Relaxed structures: amorphous SiO2/HfO2 with an oxide layer of 75% Sn and 25% Po

Each slab has the added oxide between SiO2 below and HfO2 above. Learned potentials melted, quenched and relaxed it. DFT then relaxed only its middle, for up to 12 steps.

A slab (Hf24O112Po2Si24Sn6), relaxed in r2SCAN:
168
Lattice="10.5 0 0 0 10.5 0 0 0 29" pbc="T T F"
O 9.397 2.346 5.026
O 8.346 4.826 5.033
O 0.727 4.237 5.06
Si 9.644 3.925 5.428
O 1.41 1.772 5.496
O 10.32 10.194 5.517
O 6.551 6.678 5.64
O 3.377 3.662 5.703
Si 10.37 1.303 5.812
Si 1.814 3.294 5.906
O 2.364 9.515 6.021
Si 7.235 5.285 6.15
O 4.699 8.564 6.245
O 6.019 4.172 6.295
Si 0.819 9.331 6.472
O 4.219 6.012 6.564
Si 5.361 7.169 6.632
Si 4.443 4.417 6.687
O 0.429 7.787 6.8
O 9.6 4.135 7.015
Si 3.451 9.07 7.149
O 9.992 1.498 7.394
O 1.483 3.366 7.504
O 7.773 5.666 7.659
O 2.749 7.837 7.987
O 0.869 9.965 7.972
Si 0.24 4.218 8.133
Si 1.226 7.245 8.149
O 4.112 3.984 8.212
O 0.948 5.666 8.245
O 5.928 7.349 8.159
O 4.053 10.207 8.152
Si 10.428 0.563 8.647
Si 7.024 6.407 8.843
O 9.053 10.15 8.891
O 8.072 7.479 9.427
O 6.583 9.63 9.387
O 0.519 7.913 9.457
Si 4.971 9.864 9.505
O 6.204 5.265 9.642
O 10.401 3.802 9.682
Si 4.645 4.72 9.675
Si 8.08 9.111 9.654
O 0.299 1.377 9.912
O 3.768 6.019 10.187
O 4.237 8.629 10.219
O 4.978 0.604 10.541
Si 10.204 2.61 10.805
O 4.647 3.657 10.897
Si 10.451 8.372 10.883
O 8.883 8.999 11.1
Si 4.004 7.333 11.157
O 2.647 0.954 11.428
O 8.708 2.732 11.352
O 0.735 9.706 11.354
O 10.475 6.987 11.702
Si 4.148 0.74 11.901
O 5.45 7.146 11.929
Si 1.255 0.563 12.135
O 2.746 7.624 12.136
O 0.471 2.018 12.174
O 7.953 6.425 12.311
Si 5.05 3.552 12.485
O 4.772 1.95 12.794
O 6.591 3.848 12.829
Si 9.508 6.332 12.816
Si 6.614 6.972 13.019
O 4.196 10.021 13.034
O 9.806 4.772 13.091
Sn 8.431 3.361 13.243
O 6.88 0.24 13.273
O 4.049 4.453 13.37
O 1.423 10.423 13.616
Sn 2.526 8.754 13.826
Po 8.62 9.932 13.776
O 7.111 8.282 13.935
O 9.78 7.345 14.052
O 8.948 1.635 14.207
O 6.111 6.132 14.313
Sn 5.35 0.386 14.553
O 3.947 7.669 14.599
Sn 3.937 5.729 14.87
O 3.637 1.153 15.164
O 6.281 1.95 15.382
O 8.391 3.92 15.471
O 1.39 8.48 15.521
O 2.224 5.178 15.649
Sn 6.469 7.504 15.845
O 8.712 9.591 15.799
Sn 10.219 7.531 15.968
O 5.473 9.427 15.959
Po 8.076 2.036 16.194
O 1.63 2.52 16.348
O 8.356 6.686 16.314
Si 3.082 1.882 16.45
O 5.072 6.071 16.525
O 3.922 3.042 17.275
Hf 1.58 4.322 17.338
O 0.081 5.97 17.374
Hf 8.607 4.896 17.488
O 3.169 0.694 17.67
O 7.066 3.275 17.675
O 6.845 8.397 17.725
O 10.101 3.509 17.771
O 10.342 8.517 17.758
O 6.91 0.507 17.91
O 3.309 8.627 17.924
O 10.307 0.541 17.976
Hf 5.106 4.614 18.133
O 6.844 5.673 18.118
Hf 5.105 9.645 18.102
O 3.21 5.433 18.173
Hf 1.564 9.741 18.228
Hf 8.61 9.767 18.195
O 1.749 3.054 19.154
Hf 10.357 2.093 19.326
Hf 3.417 1.948 19.415
Hf 6.945 1.976 19.413
Hf 10.404 7.03 19.395
Hf 3.27 7.065 19.382
Hf 6.896 7.138 19.443
O 5.138 3.076 19.568
O 8.791 5.766 19.625
O 1.537 8.345 19.642
O 5.156 8.257 19.56
O 8.609 8.312 19.592
O 4.984 0.472 19.714
O 8.606 2.961 19.749
O 1.706 0.527 19.813
O 8.552 0.459 19.842
O 1.488 5.849 19.882
O 5.069 5.79 19.854
O 3.349 1.65 21.478
O 6.849 1.652 21.479
O 10.342 1.654 21.481
O 3.348 6.902 21.49
O 6.849 6.904 21.492
O 10.341 6.905 21.493
O 3.351 4.377 21.682
O 6.852 4.377 21.684
O 10.351 4.379 21.686
O 3.35 9.623 21.676
O 6.851 9.624 21.679
O 10.349 9.626 21.679
Hf 1.6 0.239 21.962
Hf 5.102 0.238 21.962
Hf 8.599 0.242 21.964
Hf 1.6 5.491 21.976
Hf 5.102 5.49 21.975
Hf 8.6 5.495 21.979
Hf 3.351 2.901 23.064
Hf 6.851 2.901 23.067
Hf 10.35 2.903 23.068
Hf 3.35 8.157 23.071
Hf 6.85 8.156 23.073
Hf 10.349 8.158 23.074
O 1.599 1.609 23.432
O 5.1 1.608 23.434
O 8.598 1.609 23.439
O 1.597 6.862 23.446
O 5.099 6.861 23.447
O 1.604 4.049 23.498
O 5.101 4.048 23.497
O 8.602 4.05 23.5
O 8.597 6.862 23.454
O 1.601 9.304 23.493
O 5.099 9.304 23.494
O 8.6 9.306 23.496

A slab (Hf24O112Po2Si24Sn6), relaxed in r2SCAN:
168
Lattice="10.5 0 0 0 10.5 0 0 0 30" pbc="T T F"
O 9.19 0.723 5.511
O 6.332 1.3 5.49
O 3.861 0.31 5.654
O 1.359 10.039 5.737
O 3.289 8.157 5.917
O 3.444 5.372 6.07
Si 7.74 1.018 6.265
Si 4.929 1.329 6.344
Si 2.856 9.693 6.3
Si 10.483 0.13 6.382
O 4.402 2.863 6.424
Si 3.821 6.833 6.696
O 5.456 6.79 6.713
Si 3.469 4.04 7.019
O 7.414 4.981 6.983
O 7.447 10.14 7.046
O 1.947 3.514 7.069
O 8.003 7.577 7.079
O 9.841 3.925 7.217
O 0.426 1.409 7.252
O 7.867 2.301 7.251
O 9.927 9.384 7.255
Si 6.879 6.454 7.408
Si 0.567 2.962 7.644
Si 8.284 3.799 7.679
Si 8.409 9.022 7.684
O 5.157 0.792 7.878
O 3.045 9.826 7.93
O 3.082 6.84 8.175
O 3.98 4.497 8.524
O 5.314 8.679 8.698
Si 4.472 10.071 8.703
O 6.716 6.516 9.027
O 0.556 2.949 9.262
O 8.104 3.951 9.271
Si 3.318 5.758 9.333
O 8.279 9.181 9.276
Si 5.645 7.472 9.78
O 1.932 5.263 9.965
O 4.216 0.064 10.192
Po 8.773 1.192 10.247
O 4.402 6.527 10.285
Si 0.979 4.041 10.476
O 10.493 0.544 10.923
Si 8.488 4.216 10.877
O 10.057 4.673 10.925
Si 7.864 8.877 10.874
O 6.479 8.106 10.967
O 7.692 10.429 11.376
O 8.438 2.687 11.515
O 1.819 3.316 11.622
O 7.461 5.185 11.587
O 8.992 8.06 11.66
Si 3.812 10.44 11.789
O 2.324 9.734 11.857
O 3.685 1.523 12.252
O 4.883 9.469 12.449
Po 5.604 4.921 12.696
Sn 0.747 10.469 12.682
Si 2.534 2.494 12.875
O 5.62 6.818 13.256
Si 9.395 7.987 13.261
O 0.329 7.265 13.363
O 1.341 1.607 13.51
O 9.661 9.659 13.534
O 3.086 3.555 13.962
O 2.82 7.425 14.05
O 6.271 3.908 14.13
Sn 4.572 8.32 14.082
O 8.314 7.422 14.252
Si 1.353 7.448 14.67
O 3.766 10.035 14.674
O 0.885 8.879 15.315
O 9.984 1.519 15.41
Si 3.606 3.826 15.54
O 4.107 5.359 15.608
O 1.183 6.194 15.693
O 5.63 7.931 15.837
Sn 9.879 10.115 15.817
O 4.6 2.689 15.971
Sn 7.808 7.478 16.235
O 8.15 9.404 16.219
Si 3.49 10.425 16.205
O 2.333 1.057 16.264
O 6.915 5.648 16.418
O 2.341 3.738 16.612
O 10.086 4.153 16.619
Hf 0.835 2.208 16.717
O 6.838 2.646 16.779
O 4.916 0.37 16.905
Si 0.263 5.668 16.925
Sn 5.088 6.371 16.995
O 9.531 6.714 17.027
O 2.98 9.138 17.049
Hf 8.07 4.044 17.193
Si 5.404 1.962 17.262
O 10.472 0.237 17.638
O 7.154 7.768 18.248
O 1.133 5.484 18.329
O 4.341 2.614 18.486
O 4.455 5.272 18.516
O 6.234 1.177 18.701
O 1.142 2.718 18.657
O 7.978 5.32 18.727
O 4.588 7.779 18.659
Hf 2.788 4.007 18.806
O 0.949 8.037 18.85
O 8.389 2.818 18.86
Hf 2.814 9.012 19.002
Hf 6.107 9.51 19.067
O 8.133 9.92 19.148
Sn 10.171 9.572 19.279
O 4.204 10.303 19.604
O 1.588 10.457 19.749
Hf 7.914 7.04 20.039
Hf 7.935 1.208 20.215
Hf 4.838 1.593 20.261
Hf 8.166 4.179 20.337
Hf 0.933 6.531 20.254
Hf 4.598 6.484 20.332
Hf 0.944 1.732 20.385
O 2.712 5.359 20.366
O 9.626 5.671 20.526
O 9.813 0.519 20.601
O 2.886 2.653 20.649
O 6.485 5.633 20.638
O 2.892 7.864 20.735
O 6.241 8.133 20.683
O 9.714 8.136 20.689
O 6.508 2.876 20.802
O 6.324 0.206 20.86
O 9.799 2.987 20.891
O 1.086 1.645 22.428
O 4.583 1.646 22.43
O 8.085 1.645 22.429
O 1.087 6.896 22.433
O 4.584 6.895 22.433
O 8.082 6.897 22.433
O 1.084 4.167 22.621
O 4.584 4.168 22.626
O 8.085 4.168 22.624
O 1.084 9.417 22.624
O 4.587 9.42 22.622
O 8.083 9.417 22.627
Hf 2.833 3.05 22.914
Hf 9.834 3.049 22.913
Hf 6.334 3.05 22.914
Hf 2.835 8.3 22.917
Hf 6.333 8.298 22.919
Hf 9.834 8.299 22.918
Hf 1.085 0.384 24.01
Hf 4.586 0.384 24.011
Hf 8.085 0.383 24.012
Hf 1.085 5.633 24.012
Hf 4.584 5.633 24.015
Hf 8.084 5.633 24.012
O 2.833 1.673 24.386
O 6.335 1.668 24.381
O 9.834 1.669 24.382
O 2.832 4.482 24.44
O 6.335 4.478 24.443
O 9.835 4.48 24.441
O 2.834 6.924 24.389
O 6.331 6.919 24.389
O 9.835 6.92 24.387
O 2.836 9.734 24.439
O 6.333 9.727 24.448
O 9.835 9.73 24.444

A slab (Hf24O112Po2Si24Sn6), relaxed in r2SCAN:
168
Lattice="10.5 0 0 0 10.5 0 0 0 29" pbc="T T F"
O 3.067 4.83 5.048
O 4.667 7.1 5.116
O 5.625 4.54 5.168
O 2.52 8.545 5.243
O 5.421 1.825 5.429
O 1.335 2.779 5.457
O 0.708 10.421 5.5
Si 4.436 5.567 5.562
O 0.04 7.7 5.578
O 4.965 9.688 5.561
O 9.241 5.176 5.688
O 3.071 0.876 5.949
O 7.597 3.036 5.927
Si 4.02 8.399 5.852
Si 5.995 3.208 6.033
Si 1.106 8.886 5.96
Si 1.522 1.25 6.063
Si 2.011 4.146 6.09
Si 4.64 0.647 6.194
Si 10.241 6.297 6.356
O 1.077 5.396 6.544
Si 8.636 4.002 6.658
O 4.352 5.691 7.183
O 9.753 3.099 7.399
O 2.792 3.655 7.443
O 3.855 8.33 7.482
O 1.115 1.322 7.608
O 5.402 3.393 7.557
O 1.316 8.785 7.587
O 5.012 0.699 7.779
O 7.817 4.798 7.814
O 9.558 6.74 7.775
Si 4.153 4.334 8.042
Si 10.461 2.067 8.416
Si 2.661 8.774 8.504
Si 8.626 5.834 8.744
O 9.534 0.923 9.125
O 3.112 10.142 9.223
Si 4.569 0.407 9.312
O 7.662 6.85 9.547
O 0.635 2.908 9.623
O 4.014 4.669 9.608
O 2.593 7.67 9.712
O 9.368 4.892 9.797
O 5.767 9.976 9.915
O 4.349 1.692 10.248
Si 9.523 0.291 10.619
O 10.233 9.333 10.723
Si 4.426 5.099 11.115
O 5.658 6.115 11.055
Si 7.092 6.815 11.066
O 8.019 0.207 11.166
Si 0.589 2.828 11.223
O 10.455 6.651 11.229
Si 9.531 5.332 11.339
Si 2.929 7.667 11.29
Si 6.61 9.882 11.296
O 10.336 1.38 11.585
O 7.014 8.326 11.607
O 3.202 6.076 11.807
Si 0.076 8.156 11.809
O 4.204 8.443 11.843
O 2.015 2.998 11.862
O 8.106 5.851 11.946
O 4.763 3.855 12.04
O 10.113 3.947 11.968
Sn 3.775 2.154 12.107
O 1.663 8.221 12.141
O 5.819 0.088 12.514
O 2.978 0.502 12.822
O 9.614 8.349 13.066
Sn 4.262 9.661 13.426
O 1.077 5.613 13.811
Po 9.656 1.76 14.207
Sn 2.876 6.356 14.185
O 3.767 2.562 14.271
O 3.071 8.309 14.505
O 1.031 2.401 14.638
O 8.834 3.513 14.69
O 4.344 5.233 14.733
Sn 9.348 8.279 14.991
O 7.609 9.062 14.993
Si 2.549 1.941 15.133
O 5.155 9.849 15.161
O 0.367 9.369 15.368
O 2.595 0.418 15.59
Po 0.418 5.039 15.711
Si 6.274 9.008 15.945
O 9.565 6.57 15.956
O 9.154 1.4 16.087
Sn 4.618 3.789 16.058
O 1.978 6.426 16.075
O 5.951 2.228 16.217
O 5.865 7.495 16.284
Hf 2.098 9.155 16.281
O 2.801 2.808 16.556
Hf 7.834 3.279 16.586
O 6.361 4.689 16.741
O 9.011 4.555 17.397
O 6.565 9.778 17.362
O 3.439 8.19 17.552
O 4.003 5.246 17.766
O 0.91 5.147 17.936
Hf 5.89 6.386 17.938
O 8.988 9.453 17.883
O 1.128 10.355 17.85
O 4.036 0.161 17.976
Sn 5.904 1.063 18.005
O 0.682 7.712 17.967
Hf 9.575 0.815 18.055
O 7.797 1.913 18.168
Hf 2.403 6.597 18.266
O 7.733 7.064 18.252
Hf 2.494 1.432 18.435
O 0.469 2.307 18.413
Hf 9.576 6.408 18.397
O 4.699 2.559 18.55
O 5.674 7.972 19.305
Hf 7.653 8.887 19.364
Hf 4.085 9.202 19.445
Hf 0.776 3.931 19.57
Hf 4.204 4.143 19.59
Hf 0.619 9.086 19.564
O 6.074 0.01 19.826
O 2.513 2.854 19.802
O 5.79 5.307 19.808
O 2.434 8.005 19.824
O 2.464 5.333 19.948
O 9.463 7.917 19.905
O 2.457 0.105 20
O 9.648 0.167 19.977
O 9.724 5.213 19.966
O 0.746 4.122 21.626
O 4.244 4.12 21.627
O 7.743 4.121 21.625
O 0.745 9.373 21.624
O 4.244 9.371 21.625
O 7.745 9.372 21.622
O 0.746 1.399 21.819
O 4.246 1.399 21.82
O 7.745 1.398 21.818
O 0.746 6.649 21.819
O 4.245 6.647 21.822
O 7.746 6.648 21.818
Hf 2.495 0.286 22.109
Hf 5.995 0.285 22.108
Hf 9.496 0.286 22.107
Hf 2.494 5.535 22.111
Hf 5.995 5.534 22.11
Hf 9.496 5.535 22.11
Hf 0.746 2.87 23.208
Hf 4.246 2.87 23.21
Hf 7.745 2.87 23.209
Hf 0.746 8.122 23.209
Hf 4.246 8.121 23.209
Hf 7.746 8.121 23.206
O 2.496 1.723 23.633
O 5.995 1.725 23.633
O 9.495 1.723 23.632
O 2.493 4.165 23.585
O 5.995 4.166 23.585
O 9.495 4.164 23.582
O 2.495 6.974 23.635
O 5.997 6.976 23.632
O 9.495 6.974 23.634
O 2.493 9.416 23.583
O 5.996 9.416 23.582
O 9.494 9.415 23.58

A slab (Hf24O112Po2Si24Sn6), relaxed in r2SCAN:
168
Lattice="10.5 0 0 0 10.5 0 0 0 29" pbc="T T F"
O 4.816 9.271 5.008
O 5.303 1.534 5.134
O 2.946 6.941 5.231
O 7.318 10.379 5.219
O 1.127 8.597 5.322
O 5.71 4.229 5.435
Si 5.718 0.02 5.581
O 1.994 0.681 5.651
O 5.503 6.865 5.716
Si 4.252 7.87 5.724
O 0.053 6.23 5.798
O 7.854 5.862 5.934
Si 1.434 7.113 5.917
O 9.991 10.393 5.925
Si 5.011 2.874 6.016
O 3.381 3.003 5.982
O 0.699 2.908 6.091
Si 8.499 0.38 6.231
O 8.59 2.023 6.209
Si 6.28 5.552 6.222
Si 1.025 9.971 6.15
Si 2.096 2.129 6.407
Si 9.253 5.872 6.766
Si 9.8 2.844 6.938
O 5.594 0.103 7.205
O 3.852 8.416 7.19
O 9.397 4.352 7.305
O 1.685 7.072 7.536
O 5.571 2.79 7.561
O 1.512 9.627 7.68
O 8.112 10.235 7.674
O 6.005 5.307 7.823
O 2.183 1.842 8.012
O 9.069 6.907 8.029
Si 2.499 8.381 8.072
O 10.091 1.973 8.275
Si 6.66 10.375 8.386
Si 5.738 3.947 8.699
Si 0.994 2.056 9.084
O 6.194 8.947 9.088
O 4.189 4.027 9.172
O 6.692 0.965 9.617
Si 9.156 6.766 9.647
O 2.903 8.846 9.586
O 1.532 3.499 9.656
O 6.741 3.538 9.879
O 0.896 0.786 10.071
Si 3.075 3.541 10.224
O 9.549 5.267 10.205
O 7.709 7.169 10.247
O 10.45 7.656 10.155
Si 6.292 7.986 10.404
O 5.021 6.93 10.696
Sn 2.53 10.465 10.664
O 3.317 2.001 10.791
Si 6.839 2.134 10.764
O 3.28 4.72 11.325
O 2.413 7.132 11.424
Si 0.847 7.513 11.517
O 8.212 2.115 11.638
Si 3.797 6.26 11.605
Si 9.995 4.923 11.729
O 6.404 9.015 11.653
O 5.715 2.162 11.942
O 0.439 3.638 11.936
O 0.803 9.027 12.16
O 0.136 6.306 12.371
O 3.408 10.332 12.374
O 0.248 1.025 12.627
O 8.65 4.674 12.626
O 8.757 9.612 12.691
Hf 4.073 1.623 12.945
Si 7.306 8.896 13.011
Si 10.278 10.025 13.039
Si 0.72 2.531 13.133
O 7.499 7.274 13.114
O 4.211 6.145 13.155
O 2.297 2.492 13.474
Sn 8.237 2.713 13.556
O 10.12 2.94 14.247
Sn 8.047 5.799 14.202
O 6.522 9.409 14.284
O 4.79 1.01 14.617
O 0.134 9.807 14.587
O 7.334 4.091 14.793
O 7.944 1.316 14.864
Hf 3.456 5.733 14.946
O 1.617 5.085 15.28
Po 3.083 9.562 15.406
O 9.223 6.55 15.539
O 3.222 7.587 15.499
Sn 6.433 0.296 15.733
O 4.622 4.651 15.994
Sn 10.127 10.308 16.449
Sn 0.259 5.803 16.471
O 4.832 9.531 16.472
O 8.163 9.826 16.608
O 1.534 9.356 16.659
O 6.151 2.103 16.826
O 0.005 1.657 16.942
O 3.034 2.267 16.935
Po 7.912 3.117 17.353
Hf 4.496 3.388 17.601
Hf 1.352 2.933 17.792
O 10.239 4.385 17.794
O 0.725 6.824 18.017
O 6.587 4.499 18.125
O 2.904 4.502 18.248
O 10.083 9.343 18.243
O 6.422 10.263 18.256
O 3.094 10.131 18.383
Hf 4.788 9.001 18.537
Hf 8.086 8.942 18.623
O 3.375 7.55 18.747
O 6.268 7.638 18.826
Hf 1.51 8.718 18.833
O 7.919 2.142 19.07
O 8.62 7.088 19.247
O 4.781 2.08 19.365
O 1.59 2.125 19.465
Hf 6.792 5.852 19.737
Hf 2.926 5.871 19.816
Hf 10.221 5.928 19.833
Hf 3.035 0.913 19.907
Hf 6.508 0.975 19.872
O 4.865 5.201 20.197
O 1.298 4.721 20.308
O 8.43 4.828 20.318
O 1.259 7.279 20.261
O 1.564 9.992 20.348
O 4.864 10.04 20.31
O 8.021 9.985 20.255
O 6.598 0.748 21.95
O 3.102 0.752 21.948
O 10.103 0.747 21.954
O 3.105 6.001 21.956
O 6.6 5.998 21.959
O 10.1 5.997 21.959
O 10.103 3.471 22.15
O 6.601 8.72 22.149
O 10.1 8.722 22.145
O 3.097 3.475 22.151
O 6.599 3.474 22.15
O 3.098 8.726 22.154
Hf 1.35 4.586 22.443
Hf 4.849 4.588 22.444
Hf 8.352 4.587 22.441
Hf 1.349 9.838 22.435
Hf 4.851 9.835 22.436
Hf 8.35 9.837 22.436
Hf 3.099 1.999 23.536
Hf 6.598 2 23.534
Hf 10.1 2.001 23.537
Hf 6.601 7.249 23.541
Hf 3.099 7.251 23.54
Hf 10.1 7.254 23.538
O 1.357 0.705 23.909
O 4.851 0.705 23.908
O 8.343 0.709 23.906
O 1.356 5.958 23.912
O 4.85 5.955 23.918
O 8.352 5.957 23.914
O 1.348 3.146 23.969
O 4.846 3.146 23.964
O 8.351 3.148 23.961
O 1.346 8.399 23.963
O 4.851 8.395 23.962
O 8.351 8.399 23.962

A slab (Hf24O112Po2Si24Sn6), relaxed in r2SCAN:
168
Lattice="10.5 0 0 0 10.5 0 0 0 29" pbc="T T F"
O 3.835 1.949 5.045
O 5.42 7.312 5.043
O 4.566 9.791 5.127
O 7.179 9.641 5.205
O 4.214 4.76 5.292
O 2.009 0.063 5.478
O 0.617 8.298 5.535
O 9.753 10.49 5.537
O 2.869 7.014 5.582
Si 5.799 8.831 5.61
Si 3.579 0.453 5.688
O 0.619 5.64 5.671
Si 4.319 6.324 5.787
O 7.817 1.751 5.894
Si 3.627 3.347 5.891
Si 8.202 0.136 6.017
Si 0.658 9.84 6.033
O 2.006 3.444 6.068
Si 1.352 7.005 6.131
O 9.778 3.491 6.179
Si 0.667 4.243 6.501
Si 8.435 2.931 6.879
O 5.976 8.555 7.203
O 3.978 0.544 7.266
O 4.425 3.103 7.286
O 7.401 4.099 7.402
O 4.625 6.351 7.39
O 0.725 9.852 7.642
O 8.092 10.269 7.611
O 1.272 7.04 7.764
Si 4.677 1.736 8.125
O 0.771 4.534 8.099
O 8.822 2.155 8.246
Si 5.634 7.336 8.216
O 6.238 1.427 8.449
Si 7.788 0.97 8.66
O 6.863 6.361 8.665
Si 7.344 4.842 8.884
Si 1.296 5.864 8.874
Si 1.037 9.598 9.203
O 2.822 5.564 9.409
O 4.946 8.016 9.501
O 2.279 8.545 9.466
O 3.913 1.728 9.593
O 6.287 3.951 9.751
O 10.183 9.094 9.842
O 1.619 0.474 9.875
O 8.64 5.025 9.852
O 0.327 6.325 10.074
O 8.021 0.512 10.154
Si 3.615 8.39 10.35
Si 3.026 0.793 10.597
Si 9.39 6.135 10.818
Si 3.239 5.521 10.981
O 3.807 9.887 11.002
O 8.441 7.436 11.072
Sn 8.669 9.405 11.072
Si 5.891 3.7 11.281
O 3.459 7.105 11.379
O 4.55 4.635 11.539
O 2.029 4.67 11.599
O 5.83 2.094 11.652
O 2.695 1.551 12.01
O 7.033 4.235 12.325
O 9.762 5.597 12.332
O 9.999 10.125 12.336
O 7.114 10.065 12.355
Si 6.423 0.959 12.691
O 0.371 2.767 12.996
Sn 0.855 4.791 13.117
Si 1.897 2.053 13.309
O 7.64 1.893 13.54
O 5.15 0.744 13.705
Sn 9.815 0.888 13.721
Si 7.193 3.549 13.786
O 2.463 6.04 13.867
O 2.68 3.307 13.999
O 1.255 0.89 14.277
Sn 4.04 4.746 14.448
O 5.721 3.639 14.489
O 8.484 4.089 14.577
O 5.124 6.451 14.729
O 0.51 5.05 15.148
O 9.068 10.151 15.171
Po 4.799 10.46 15.533
O 9.958 7.42 15.609
Sn 1.757 6.608 15.693
Hf 9.215 5.226 16.023
Si 9.129 8.772 16.031
O 3.381 1.221 16.06
O 2.451 8.336 16.198
O 6.228 1.135 16.266
O 3.127 5.096 16.289
Sn 5.981 6.749 16.428
O 7.538 8.199 16.381
O 7.252 5.241 16.561
Po 7.907 1.295 17.47
O 9.4 3.851 17.483
O 9.494 9.324 17.564
O 4.469 7.158 17.709
O 4.196 10.01 17.901
Hf 2.907 1.333 18.032
O 4.087 3.082 18.04
O 1.554 6.458 17.961
O 1.508 2.926 18.115
O 9.208 6.485 18.105
Hf 2.703 4.598 18.241
Hf 2.756 8.463 18.209
O 1.602 10.197 18.202
O 6.955 2.939 18.315
O 7.051 10.15 18.393
O 6.739 6.609 18.478
Hf 7.875 4.82 18.632
Hf 7.989 8.264 18.626
O 9.404 1.294 19.138
Hf 0.068 3.013 19.582
O 4.047 5.031 19.644
Hf 0.127 6.517 19.601
Hf 0.128 10.094 19.577
Hf 5.321 2.971 19.674
Hf 5.132 6.718 19.732
Hf 5.324 10.144 19.679
O 4.014 1.265 19.752
O 1.369 8.253 19.924
O 4.016 8.383 19.906
O 9.355 4.701 19.975
O 1.364 4.785 19.991
O 9.396 8.354 19.98
O 1.195 1.323 20.183
O 6.46 1.329 20.215
O 6.517 4.728 20.156
O 6.571 8.393 20.155
O 0.155 3.055 21.782
O 5.4 3.071 21.78
O 0.158 6.558 21.783
O 5.403 6.561 21.781
O 0.151 10.064 21.776
O 5.402 10.058 21.773
O 2.679 3.065 21.98
O 7.928 3.064 21.975
O 2.682 6.562 21.976
O 7.934 6.559 21.97
O 2.679 10.063 21.968
O 7.926 10.06 21.98
Hf 1.563 1.312 22.262
Hf 6.816 1.313 22.262
Hf 1.566 4.813 22.268
Hf 6.812 4.813 22.265
Hf 1.566 8.313 22.26
Hf 6.815 8.308 22.262
Hf 4.15 3.064 23.366
Hf 9.4 3.06 23.364
Hf 4.151 6.563 23.366
Hf 9.399 6.559 23.363
Hf 4.149 10.062 23.357
Hf 9.402 10.059 23.361
O 0.193 1.308 23.736
O 5.442 1.314 23.729
O 0.193 4.808 23.738
O 5.444 4.816 23.74
O 0.193 8.315 23.73
O 5.443 8.313 23.733
O 3.002 1.311 23.788
O 8.253 1.313 23.789
O 3.002 4.816 23.797
O 8.252 4.813 23.792
O 3.003 8.316 23.787
O 8.253 8.306 23.789
